Relaxed surfaces of Ta3CsRb2Bi2O12 (R-3m)

Miller indices refer to the conventional cell with roughly a = 7.5 Å, c = 24.4 Å. A slab's termination, or an adsorbate's site, needn't be the most stable one. Unless it was free, the lattice is the bulk crystal's, which may come from another functional.

A (0001) slab (8 Bi, 4 Cs, 48 O, 8 Rb and 12 Ta atoms), relaxed in r2SCAN:
80
Lattice="7.4694 0 0 0 12.9373 0 0 0 32.6949" pbc="T T F"
Cs 0 12.927 9.228
Bi 0 4.438 9.38
Bi 3.735 10.658 9.386
O 0 2.605 10.296
O 1.534 5.302 10.414
O 5.936 5.302 10.414
O 2.198 11.584 10.364
O 5.271 11.584 10.364
Rb 3.735 2.837 10.463
Rb 0 8.042 10.528
O 3.735 8.937 10.452
O 1.376 0.807 11.97
O 6.094 0.807 11.97
O 0 11.339 12.078
O 3.735 4.911 12.151
O 2.301 7.311 12.206
O 5.169 7.311 12.206
Ta 0 2.18 12.307
Ta 1.863 5.417 12.422
Ta 5.607 5.417 12.422
Ta 3.735 8.629 12.42
Ta 1.88 11.863 12.351
Ta 5.589 11.863 12.351
O 1.418 3.507 12.545
O 6.052 3.507 12.545
O 3.735 12.425 12.588
O 0 5.942 12.692
O 2.362 10.011 12.699
O 5.108 10.011 12.699
Rb 3.735 2.088 13.656
Rb 0 8.75 13.682
O 0 1.84 14.276
O 1.56 12.132 14.323
O 5.909 12.132 14.323
O 2.18 5.516 14.402
O 5.289 5.516 14.402
O 3.735 8.241 14.42
Bi 0 0.075 15.301
Bi 3.735 6.436 15.373
Cs 3.735 10.766 16.245
Cs 0 4.327 16.449
Bi 0 8.658 17.322
Bi 3.735 2.082 17.394
O 0 6.852 18.275
O 1.554 9.577 18.293
O 5.915 9.577 18.293
O 3.735 0.316 18.419
O 2.175 2.962 18.371
O 5.295 2.962 18.371
Rb 0 0.068 19.039
Rb 3.735 6.344 19.013
O 1.373 5.082 19.996
O 6.096 5.082 19.996
O 3.735 9.152 20.003
O 0 2.668 20.107
O 2.317 11.586 20.15
O 5.152 11.586 20.15
Ta 1.854 3.231 20.344
Ta 5.615 3.231 20.344
Ta 0 6.464 20.275
Ta 1.872 9.676 20.273
Ta 5.597 9.676 20.273
Ta 3.735 12.914 20.387
O 1.434 7.782 20.488
O 6.035 7.782 20.488
O 0 10.183 20.544
O 3.735 3.754 20.617
O 2.359 1.349 20.725
O 5.11 1.349 20.725
O 0 6.157 22.243
Rb 3.735 7.052 22.167
Rb 0 12.256 22.232
O 1.536 3.509 22.331
O 5.933 3.509 22.331
O 2.201 9.791 22.281
O 5.268 9.791 22.281
O 3.735 12.488 22.399
Bi 0 4.436 23.309
Bi 3.735 10.656 23.315
Cs 3.735 2.167 23.467
